Relaxed crystal structures

Ni4Si3 (I4/mmm), relaxed in r2SCAN:
{"group": "I4/mmm", "cell": {"a": 2.84, "c": 18.717}, "sites": [["Ni", "4e", 0, 0, 0.2921], ["Ni", "4e", 0, 0, 0.4284], ["Si", "2a", 0, 0, 0], ["Si", "4e", 0, 0, 0.1488]]}

Ni4Si3 (Cmcm), relaxed in r2SCAN:
{"group": "Cmcm", "cell": {"a": 10.94, "b": 6.362, "c": 4.8}, "sites": [["Ni", "4a", 0, 0, 0], ["Ni", "8e", 0.3264, 0, 0], ["Ni", "4c", 0, 0.6665, 0.25], ["Si", "4c", 0, 0.3135, 0.25], ["Si", "8g", 0.1778, 0.8363, 0.25]]}

Ni4Si3 (Pnma), relaxed in r2SCAN:
{"group": "Pnma", "cell": {"a": 10.578, "b": 3.488, "c": 8.909}, "sites": [["Ni", "4c", 0.0104, 0.25, 0.1163], ["Ni", "4c", 0.2945, 0.25, 0.5523], ["Ni", "4c", 0.0595, 0.25, 0.4264], ["Ni", "4c", 0.2533, 0.25, 0.2725], ["Si", "4c", 0.4074, 0.25, 0.7661], ["Si", "4c", 0.1359, 0.25, 0.888], ["Si", "4c", 0.3504, 0.25, 0.0556]]}

Ni4Si3 (Pnma), no spin, relaxed in r2SCAN:
{"group": "Pnma", "cell": {"a": 5.046, "b": 3.496, "c": 18.14}, "sites": [["Ni", "4c", 0.1713, 0.25, 0.0231], ["Ni", "4c", 0.4549, 0.75, 0.0801], ["Ni", "4c", 0.9523, 0.75, 0.1169], ["Ni", "4c", 0.9364, 0.25, 0.2326], ["Si", "4c", 0.7267, 0.25, 0.0517], ["Si", "4c", 0.2635, 0.25, 0.148], ["Si", "4c", 0.6248, 0.75, 0.2008]]}

Ni4Si3 (Pnma), relaxed in r2SCAN:
{"group": "Pnma", "cell": {"a": 5.046, "b": 3.496, "c": 18.14}, "sites": [["Ni", "4c", 0.1713, 0.25, 0.0231], ["Ni", "4c", 0.4549, 0.75, 0.0801], ["Ni", "4c", 0.9523, 0.75, 0.1169], ["Ni", "4c", 0.9364, 0.25, 0.2326], ["Si", "4c", 0.7267, 0.25, 0.0517], ["Si", "4c", 0.2634, 0.25, 0.148], ["Si", "4c", 0.6248, 0.75, 0.2008]]}

Ni4Si3 (Pmc21), relaxed in r2SCAN:
{"group": "Pmc2_1", "cell": {"a": 3.522, "b": 18.083, "c": 5.016}, "sites": [["Ni", "2a", 0, 0.0184, 0.539], ["Ni", "2b", 0.5, 0.0764, 0.8257], ["Ni", "2a", 0, 0.1225, 0.1628], ["Ni", "2b", 0.5, 0.1805, 0.4422], ["Ni", "2b", 0.5, 0.2158, 0.9375], ["Ni", "2a", 0, 0.332, 0.9208], ["Ni", "2a", 0, 0.3673, 0.4226], ["Ni", "2b", 0.5, 0.4811, 0.4409], ["Si", "2b", 0.5, 0.0501, 0.2736], ["Si", "2a", 0, 0.1486, 0.7094], ["Si", "2a", 0, 0.2476, 0.2496], ["Si", "2b", 0.5, 0.3016, 0.612], ["Si", "2b", 0.5, 0.397, 0.1075], ["Si", "2a", 0, 0.4535, 0.7528]]}

Ni4Si3 (Pmc21), relaxed in r2SCAN:
{"group": "Pmc2_1", "cell": {"a": 3.528, "b": 36.027, "c": 5.021}, "sites": [["Ni", "2b", 0.5, 0.0091, 0.9452], ["Ni", "2a", 0, 0.0375, 0.6577], ["Ni", "2b", 0.5, 0.0613, 0.3271], ["Ni", "2a", 0, 0.0899, 0.0405], ["Ni", "2a", 0, 0.1081, 0.5422], ["Ni", "2b", 0.5, 0.1369, 0.8302], ["Ni", "2a", 0, 0.1605, 0.1691], ["Ni", "2b", 0.5, 0.1894, 0.45], ["Ni", "2b", 0.5, 0.207, 0.945], ["Ni", "2a", 0, 0.2652, 0.9282], ["Ni", "2a", 0, 0.2831, 0.4302], ["Ni", "2b", 0.5, 0.3401, 0.4483], ["Ni", "2b", 0.5, 0.3589, 0.9479], ["Ni", "2a", 0, 0.4156, 0.9288], ["Ni", "2a", 0, 0.4338, 0.4287], ["Ni", "2b", 0.5, 0.4907, 0.4476], ["Si", "2a", 0, 0.0261, 0.2061], ["Si", "2b", 0.5, 0.0731, 0.7777], ["Si", "2b", 0.5, 0.1245, 0.2786], ["Si", "2a", 0, 0.1734, 0.7171], ["Si", "2a", 0, 0.2231, 0.2576], ["Si", "2b", 0.5, 0.2502, 0.6199], ["Si", "2b", 0.5, 0.2979, 0.1151], ["Si", "2a", 0, 0.3262, 0.7609], ["Si", "2a", 0, 0.3728, 0.2604], ["Si", "2b", 0.5, 0.4014, 0.6156], ["Si", "2b", 0.5, 0.4481, 0.1153], ["Si", "2a", 0, 0.4767, 0.7605]]}
